Relaxed crystal structures

Ag3SbS4 (Pmn21), relaxed in r2SCANh:
{"group": "Pmn2_1", "cell": {"a": 8.07, "b": 7.111, "c": 6.76}, "sites": [["Ag", "2a", 0, 0.1518, 0], ["Ag", "4b", 0.2422, 0.3203, 0.4795], ["Sb", "2a", 0, 0.8224, 0.493], ["S", "2a", 0, 0.1311, 0.6194], ["S", "2a", 0, 0.8199, 0.145], ["S", "4b", 0.239, 0.6626, 0.6055]]}

Ag24NbSb7S32 (Cm), relaxed in r2SCANh:
{"group": "Cm", "cell": {"a": 19.582, "b": 16.109, "c": 13.524, "beta": 133.57}, "sites": [["Ag", "2a", 0, 0, 0], ["Ag", "2a", 0.0013, 0, 0.5063], ["Ag", "2a", 0.4934, 0, 0.9916], ["Ag", "2a", 0.5016, 0, 0.4998], ["Ag", "4b", 0.0803, 0.1209, 0.3219], ["Ag", "4b", 0.0828, 0.3776, 0.8248], ["Ag", "4b", 0.0828, 0.3807, 0.3264], ["Ag", "4b", 0.0869, 0.1224, 0.8295], ["Ag", "4b", 0.2598, 0.3722, 0.2525], ["Ag", "4b", 0.2619, 0.1323, 0.2547], ["Ag", "4b", 0.2628, 0.3715, 0.7559], ["Ag", "4b", 0.2658, 0.1255, 0.7536], ["Ag", "4b", 0.3453, 0.2502, 0.5975], ["Ag", "4b", 0.3463, 0.2491, 0.0983], ["Nb", "2a", 0.3314, 0, 0.0819], ["Sb", "2a", 0.3336, 0, 0.5782], ["Sb", "2a", 0.8335, 0, 0.0827], ["Sb", "2a", 0.8348, 0, 0.5835], ["Sb", "4b", 0.0102, 0.251, 0.0092], ["Sb", "4b", 0.0123, 0.2494, 0.5111], ["S", "2a", 0.3313, 0, 0.9131], ["S", "2a", 0.333, 0, 0.4039], ["S", "2a", 0.4824, 0, 0.2916], ["S", "2a", 0.4876, 0, 0.7969], ["S", "2a", 0.8338, 0, 0.4084], ["S", "2a", 0.8341, 0, 0.9093], ["S", "2a", 0.9875, 0, 0.3014], ["S", "2a", 0.9899, 0, 0.8003], ["S", "4b", 0.0112, 0.2497, 0.8363], ["S", "4b", 0.0126, 0.2508, 0.3373], ["S", "4b", 0.0886, 0.3715, 0.1444], ["S", "4b", 0.0905, 0.1313, 0.1456], ["S", "4b", 0.0912, 0.3696, 0.6464], ["S", "4b", 0.0942, 0.1306, 0.6493], ["S", "4b", 0.2529, 0.1191, 0.5549], ["S", "4b", 0.2535, 0.3802, 0.0591], ["S", "4b", 0.2541, 0.3809, 0.5601], ["S", "4b", 0.2565, 0.1176, 0.0626], ["S", "4b", 0.3551, 0.2484, 0.917], ["S", "4b", 0.3575, 0.2521, 0.4199]]}

Ag24Sb7SiS32 (Cm), relaxed in r2SCANh:
{"group": "Cm", "cell": {"a": 19.521, "b": 16.025, "c": 13.491, "beta": 133.61}, "sites": [["Ag", "2a", 0, 0, 0], ["Ag", "2a", 0.0018, 0, 0.4987], ["Ag", "2a", 0.4879, 0, 0.4817], ["Ag", "2a", 0.4911, 0, 0.9993], ["Ag", "4b", 0.07, 0.3826, 0.3303], ["Ag", "4b", 0.0793, 0.3771, 0.8368], ["Ag", "4b", 0.084, 0.1223, 0.3419], ["Ag", "4b", 0.088, 0.1156, 0.8453], ["Ag", "4b", 0.2563, 0.3739, 0.2685], ["Ag", "4b", 0.2588, 0.3722, 0.7693], ["Ag", "4b", 0.2652, 0.1246, 0.2661], ["Ag", "4b", 0.2648, 0.1268, 0.7816], ["Ag", "4b", 0.3422, 0.2422, 0.0934], ["Ag", "4b", 0.3426, 0.2504, 0.5915], ["Sb", "2a", 0.333, 0, 0.5821], ["Sb", "2a", 0.8291, 0, 0.5824], ["Sb", "2a", 0.8319, 0, 0.0854], ["Sb", "4b", 0.0082, 0.2502, 0.0103], ["Sb", "4b", 0.0093, 0.2486, 0.5128], ["Si", "2a", 0.3303, 0, 0.0816], ["S", "2a", 0.3289, 0, 0.2379], ["S", "2a", 0.3285, 0, 0.7514], ["S", "2a", 0.471, 0, 0.165], ["S", "2a", 0.4882, 0, 0.6733], ["S", "2a", 0.8322, 0, 0.76], ["S", "2a", 0.8327, 0, 0.2609], ["S", "2a", 0.9836, 0, 0.6708], ["S", "2a", 0.9878, 0, 0.178], ["S", "4b", 0.0094, 0.2498, 0.1859], ["S", "4b", 0.0108, 0.2459, 0.6887], ["S", "4b", 0.086, 0.3717, 0.0313], ["S", "4b", 0.0875, 0.3697, 0.5344], ["S", "4b", 0.0902, 0.1312, 0.035], ["S", "4b", 0.0934, 0.1309, 0.5386], ["S", "4b", 0.2458, 0.3805, 0.4449], ["S", "4b", 0.2535, 0.1197, 0.4427], ["S", "4b", 0.2531, 0.3786, 0.951], ["S", "4b", 0.2583, 0.1089, 0.9582], ["S", "4b", 0.3524, 0.2494, 0.7918], ["S", "4b", 0.3537, 0.2534, 0.2944]]}

Ag24Sb7NS32 (Cm), relaxed in r2SCAN:
{"group": "Cm", "cell": {"a": 19.338, "b": 15.915, "c": 13.378, "beta": 133.33}, "sites": [["Ag", "2a", 0, 0, 0], ["Ag", "2a", 0.0046, 0, 0.4774], ["Ag", "2a", 0.4591, 0, 0.9718], ["Ag", "2a", 0.4637, 0, 0.456], ["Ag", "4b", 0.1308, 0.2513, 0.8701], ["Ag", "4b", 0.1327, 0.2376, 0.3714], ["Ag", "4b", 0.1947, 0.1259, 0.6503], ["Ag", "4b", 0.1991, 0.1285, 0.1951], ["Ag", "4b", 0.2179, 0.3759, 0.6926], ["Ag", "4b", 0.2248, 0.3791, 0.1964], ["Ag", "4b", 0.3847, 0.1197, 0.1117], ["Ag", "4b", 0.3873, 0.0993, 0.6202], ["Ag", "4b", 0.3986, 0.3762, 0.626], ["Ag", "4b", 0.414, 0.3882, 0.138], ["Sb", "2a", 0.1404, 0, 0.8862], ["Sb", "2a", 0.6411, 0, 0.3739], ["Sb", "2a", 0.6511, 0, 0.884], ["Sb", "4b", 0.4619, 0.2461, 0.9428], ["Sb", "4b", 0.4659, 0.2506, 0.4508], ["N", "2a", 0.1469, 0, 0.3816], ["S", "2a", 0.0235, 0, 0.3098], ["S", "2a", 0.1524, 0, 0.2464], ["S", "2a", 0.1585, 0, 0.7294], ["S", "2a", 0.4845, 0, 0.2843], ["S", "2a", 0.5019, 0, 0.8179], ["S", "2a", 0.635, 0, 0.1912], ["S", "2a", 0.6356, 0, 0.6924], ["S", "2a", 0.983, 0, 0.7917], ["S", "4b", 0.117, 0.2632, 0.164], ["S", "4b", 0.1235, 0.2505, 0.6698], ["S", "4b", 0.2115, 0.0961, 0.4884], ["S", "4b", 0.2181, 0.1215, 0.0262], ["S", "4b", 0.2225, 0.3763, 0.5087], ["S", "4b", 0.2379, 0.379, 0.021], ["S", "4b", 0.3665, 0.1329, 0.906], ["S", "4b", 0.3782, 0.134, 0.4246], ["S", "4b", 0.3887, 0.3718, 0.9258], ["S", "4b", 0.3943, 0.3786, 0.4328], ["S", "4b", 0.4587, 0.2397, 0.7625], ["S", "4b", 0.4634, 0.2483, 0.2719]]}

Ag24Sb7CS32 (Cm), relaxed in r2SCANh:
{"group": "Cm", "cell": {"a": 19.368, "b": 15.906, "c": 13.404, "beta": 133.46}, "sites": [["Ag", "2a", 0, 0, 0], ["Ag", "2a", 0.0034, 0, 0.4723], ["Ag", "2a", 0.4673, 0, 0.9692], ["Ag", "2a", 0.4715, 0, 0.4563], ["Ag", "4b", 0.1351, 0.2338, 0.3667], ["Ag", "4b", 0.1348, 0.2513, 0.8723], ["Ag", "4b", 0.201, 0.1246, 0.6573], ["Ag", "4b", 0.2059, 0.1255, 0.2014], ["Ag", "4b", 0.2196, 0.3739, 0.691], ["Ag", "4b", 0.2271, 0.3776, 0.1953], ["Ag", "4b", 0.3866, 0.1013, 0.617], ["Ag", "4b", 0.388, 0.1218, 0.1137], ["Ag", "4b", 0.4006, 0.3767, 0.627], ["Ag", "4b", 0.4207, 0.3861, 0.1413], ["Sb", "2a", 0.1435, 0, 0.8869], ["Sb", "2a", 0.6451, 0, 0.3748], ["Sb", "2a", 0.6545, 0, 0.8844], ["Sb", "4b", 0.4658, 0.246, 0.944], ["Sb", "4b", 0.4699, 0.2507, 0.4528], ["C", "2a", 0.1492, 0, 0.3816], ["S", "2a", 0.0273, 0, 0.3105], ["S", "2a", 0.1528, 0, 0.2474], ["S", "2a", 0.158, 0, 0.7277], ["S", "2a", 0.488, 0, 0.2816], ["S", "2a", 0.5041, 0, 0.8118], ["S", "2a", 0.6415, 0, 0.1955], ["S", "2a", 0.6419, 0, 0.6967], ["S", "2a", 0.9872, 0, 0.7939], ["S", "4b", 0.1213, 0.2607, 0.1637], ["S", "4b", 0.1268, 0.2489, 0.6714], ["S", "4b", 0.2128, 0.0948, 0.4898], ["S", "4b", 0.2214, 0.1206, 0.027], ["S", "4b", 0.2236, 0.3765, 0.5068], ["S", "4b", 0.2409, 0.3799, 0.0211], ["S", "4b", 0.3739, 0.1322, 0.9116], ["S", "4b", 0.3851, 0.1332, 0.428], ["S", "4b", 0.3914, 0.37, 0.9262], ["S", "4b", 0.397, 0.3767, 0.4342], ["S", "4b", 0.4627, 0.2402, 0.7655], ["S", "4b", 0.4678, 0.2484, 0.2755]]}

Ag24TaSb7S32 (Cm), relaxed in r2SCANh:
{"group": "Cm", "cell": {"a": 19.582, "b": 16.114, "c": 13.529, "beta": 133.59}, "sites": [["Ag", "2a", 0, 0, 0], ["Ag", "2a", 0.0016, 0, 0.5054], ["Ag", "2a", 0.4941, 0, 0.9917], ["Ag", "2a", 0.5016, 0, 0.4992], ["Ag", "4b", 0.0821, 0.1211, 0.3232], ["Ag", "4b", 0.0843, 0.3776, 0.8258], ["Ag", "4b", 0.0845, 0.3799, 0.3272], ["Ag", "4b", 0.0878, 0.1224, 0.8297], ["Ag", "4b", 0.2603, 0.3728, 0.2525], ["Ag", "4b", 0.2622, 0.1319, 0.2546], ["Ag", "4b", 0.2629, 0.3717, 0.7555], ["Ag", "4b", 0.2657, 0.1261, 0.753], ["Ag", "4b", 0.347, 0.2503, 0.5984], ["Ag", "4b", 0.3482, 0.2493, 0.0991], ["Ta", "2a", 0.333, 0, 0.0826], ["Sb", "2a", 0.335, 0, 0.5792], ["Sb", "2a", 0.8349, 0, 0.0839], ["Sb", "2a", 0.8363, 0, 0.585], ["Sb", "4b", 0.0108, 0.2509, 0.0092], ["Sb", "4b", 0.0126, 0.2494, 0.511], ["S", "2a", 0.3315, 0, 0.9128], ["S", "2a", 0.3334, 0, 0.404], ["S", "2a", 0.4838, 0, 0.2917], ["S", "2a", 0.4892, 0, 0.7979], ["S", "2a", 0.8343, 0, 0.9093], ["S", "2a", 0.8346, 0, 0.4093], ["S", "2a", 0.9893, 0, 0.3024], ["S", "2a", 0.9915, 0, 0.802], ["S", "4b", 0.0127, 0.2497, 0.8373], ["S", "4b", 0.014, 0.2507, 0.3384], ["S", "4b", 0.0891, 0.3715, 0.1443], ["S", "4b", 0.091, 0.1313, 0.1456], ["S", "4b", 0.0913, 0.3697, 0.6461], ["S", "4b", 0.0943, 0.1307, 0.649], ["S", "4b", 0.2545, 0.1192, 0.5561], ["S", "4b", 0.2551, 0.3801, 0.0602], ["S", "4b", 0.2556, 0.3809, 0.5612], ["S", "4b", 0.2582, 0.1171, 0.0635], ["S", "4b", 0.3555, 0.2486, 0.9166], ["S", "4b", 0.3575, 0.2521, 0.419]]}

Ag24Sb7AsS32 (Cm), relaxed in r2SCANh:
{"group": "Cm", "cell": {"a": 19.566, "b": 16.076, "c": 13.484, "beta": 133.51}, "sites": [["Ag", "2a", 0, 0, 0], ["Ag", "2a", 0.0003, 0, 0.4942], ["Ag", "2a", 0.4938, 0, 0.9927], ["Ag", "2a", 0.4957, 0, 0.4906], ["Ag", "4b", 0.1483, 0.2503, 0.8953], ["Ag", "4b", 0.1491, 0.2463, 0.3954], ["Ag", "4b", 0.2302, 0.1275, 0.2214], ["Ag", "4b", 0.23, 0.1285, 0.7107], ["Ag", "4b", 0.2334, 0.3711, 0.718], ["Ag", "4b", 0.2347, 0.372, 0.2183], ["Ag", "4b", 0.4091, 0.1174, 0.6453], ["Ag", "4b", 0.4089, 0.1218, 0.1448], ["Ag", "4b", 0.4124, 0.3791, 0.6485], ["Ag", "4b", 0.4172, 0.3825, 0.1526], ["Sb", "2a", 0.1604, 0, 0.9052], ["Sb", "2a", 0.6602, 0, 0.4015], ["Sb", "2a", 0.6627, 0, 0.904], ["Sb", "4b", 0.483, 0.2491, 0.9745], ["Sb", "4b", 0.4839, 0.2501, 0.4762], ["As", "2a", 0.1618, 0, 0.4047], ["S", "2a", 0.0059, 0, 0.815], ["S", "2a", 0.0186, 0, 0.322], ["S", "2a", 0.1625, 0, 0.2433], ["S", "2a", 0.1645, 0, 0.7351], ["S", "2a", 0.5054, 0, 0.3097], ["S", "2a", 0.5091, 0, 0.8168], ["S", "2a", 0.6614, 0, 0.2282], ["S", "2a", 0.662, 0, 0.7288], ["S", "4b", 0.1374, 0.2522, 0.1927], ["S", "4b", 0.1385, 0.2497, 0.6942], ["S", "4b", 0.2368, 0.1114, 0.5318], ["S", "4b", 0.2395, 0.1196, 0.0429], ["S", "4b", 0.2402, 0.3796, 0.5375], ["S", "4b", 0.2445, 0.3805, 0.0409], ["S", "4b", 0.4005, 0.1305, 0.9487], ["S", "4b", 0.4032, 0.1305, 0.4521], ["S", "4b", 0.4041, 0.3695, 0.9525], ["S", "4b", 0.4051, 0.3709, 0.4535], ["S", "4b", 0.4806, 0.2478, 0.7975], ["S", "4b", 0.4823, 0.2501, 0.3002]]}

Ag24VSb7S32 (Cm), relaxed in r2SCANh:
{"group": "Cm", "cell": {"a": 19.533, "b": 16.061, "c": 13.499, "beta": 133.6}, "sites": [["Ag", "2a", 0, 0, 0], ["Ag", "2a", 0.0013, 0, 0.5044], ["Ag", "2a", 0.4871, 0, 0.9846], ["Ag", "2a", 0.4976, 0, 0.4907], ["Ag", "4b", 0.0793, 0.384, 0.3232], ["Ag", "4b", 0.0809, 0.1221, 0.3215], ["Ag", "4b", 0.0821, 0.3775, 0.8226], ["Ag", "4b", 0.0891, 0.1218, 0.8313], ["Ag", "4b", 0.2574, 0.3729, 0.2493], ["Ag", "4b", 0.2609, 0.3716, 0.7524], ["Ag", "4b", 0.2618, 0.1326, 0.2489], ["Ag", "4b", 0.2675, 0.1221, 0.7572], ["Ag", "4b", 0.3437, 0.246, 0.0957], ["Ag", "4b", 0.3447, 0.2502, 0.596], ["V", "2a", 0.3302, 0, 0.08], ["Sb", "2a", 0.3327, 0, 0.5765], ["Sb", "2a", 0.8333, 0, 0.0814], ["Sb", "2a", 0.8341, 0, 0.5818], ["Sb", "4b", 0.009, 0.2512, 0.0073], ["Sb", "4b", 0.011, 0.2495, 0.5088], ["S", "2a", 0.33, 0, 0.3999], ["S", "2a", 0.3302, 0, 0.9208], ["S", "2a", 0.4728, 0, 0.2784], ["S", "2a", 0.4872, 0, 0.7962], ["S", "2a", 0.8334, 0, 0.9071], ["S", "2a", 0.8336, 0, 0.407], ["S", "2a", 0.9881, 0, 0.3002], ["S", "2a", 0.9894, 0, 0.7994], ["S", "4b", 0.0113, 0.2489, 0.8353], ["S", "4b", 0.0113, 0.2517, 0.3348], ["S", "4b", 0.0861, 0.3726, 0.1415], ["S", "4b", 0.0888, 0.3709, 0.6424], ["S", "4b", 0.0909, 0.1317, 0.1448], ["S", "4b", 0.0938, 0.1308, 0.6482], ["S", "4b", 0.2518, 0.381, 0.5562], ["S", "4b", 0.2528, 0.1191, 0.5565], ["S", "4b", 0.2532, 0.3796, 0.0576], ["S", "4b", 0.259, 0.1114, 0.0614], ["S", "4b", 0.3534, 0.2487, 0.9145], ["S", "4b", 0.3555, 0.2519, 0.4167]]}

Ag24Sb7PS32 (Cm), relaxed in r2SCANh:
{"group": "Cm", "cell": {"a": 19.525, "b": 16.043, "c": 13.466, "beta": 133.55}, "sites": [["Ag", "2a", 0, 0, 0], ["Ag", "2a", 0.0008, 0, 0.4911], ["Ag", "2a", 0.4881, 0, 0.9878], ["Ag", "2a", 0.4913, 0, 0.4837], ["Ag", "4b", 0.1454, 0.2436, 0.3898], ["Ag", "4b", 0.1446, 0.2505, 0.891], ["Ag", "4b", 0.2243, 0.1288, 0.7008], ["Ag", "4b", 0.225, 0.1268, 0.2189], ["Ag", "4b", 0.2312, 0.3718, 0.7144], ["Ag", "4b", 0.2332, 0.3733, 0.2144], ["Ag", "4b", 0.4028, 0.1224, 0.1378], ["Ag", "4b", 0.404, 0.1145, 0.6394], ["Ag", "4b", 0.4087, 0.3786, 0.644], ["Ag", "4b", 0.4175, 0.3837, 0.1517], ["Sb", "2a", 0.1562, 0, 0.9014], ["Sb", "2a", 0.6561, 0, 0.3958], ["Sb", "2a", 0.6604, 0, 0.9003], ["Sb", "4b", 0.4794, 0.2487, 0.9695], ["Sb", "4b", 0.4807, 0.2501, 0.4724], ["P", "2a", 0.1592, 0, 0.4018], ["S", "2a", 0.0013, 0, 0.8104], ["S", "2a", 0.0242, 0, 0.3236], ["S", "2a", 0.1598, 0, 0.2496], ["S", "2a", 0.1638, 0, 0.7349], ["S", "2a", 0.5004, 0, 0.3026], ["S", "2a", 0.5073, 0, 0.8158], ["S", "2a", 0.6572, 0, 0.2223], ["S", "2a", 0.6578, 0, 0.723], ["S", "4b", 0.1343, 0.2539, 0.1879], ["S", "4b", 0.1359, 0.25, 0.6906], ["S", "4b", 0.2299, 0.1053, 0.5213], ["S", "4b", 0.2346, 0.1197, 0.0401], ["S", "4b", 0.2357, 0.3789, 0.5313], ["S", "4b", 0.2434, 0.3804, 0.0373], ["S", "4b", 0.3949, 0.131, 0.9419], ["S", "4b", 0.3993, 0.1305, 0.4476], ["S", "4b", 0.4021, 0.3701, 0.9491], ["S", "4b", 0.4034, 0.3722, 0.4505], ["S", "4b", 0.4757, 0.2463, 0.7909], ["S", "4b", 0.4788, 0.25, 0.2959]]}

Ag3PS4 (Pmn21), relaxed in r2SCANh:
{"group": "Pmn2_1", "cell": {"a": 7.664, "b": 6.88, "c": 6.546}, "sites": [["Ag", "2a", 0, 0.1442, 0], ["Ag", "4b", 0.2299, 0.3033, 0.4574], ["P", "2a", 0, 0.8079, 0.4804], ["S", "2a", 0, 0.0813, 0.6057], ["S", "2a", 0, 0.8089, 0.1687], ["S", "4b", 0.2194, 0.6615, 0.5789]]}
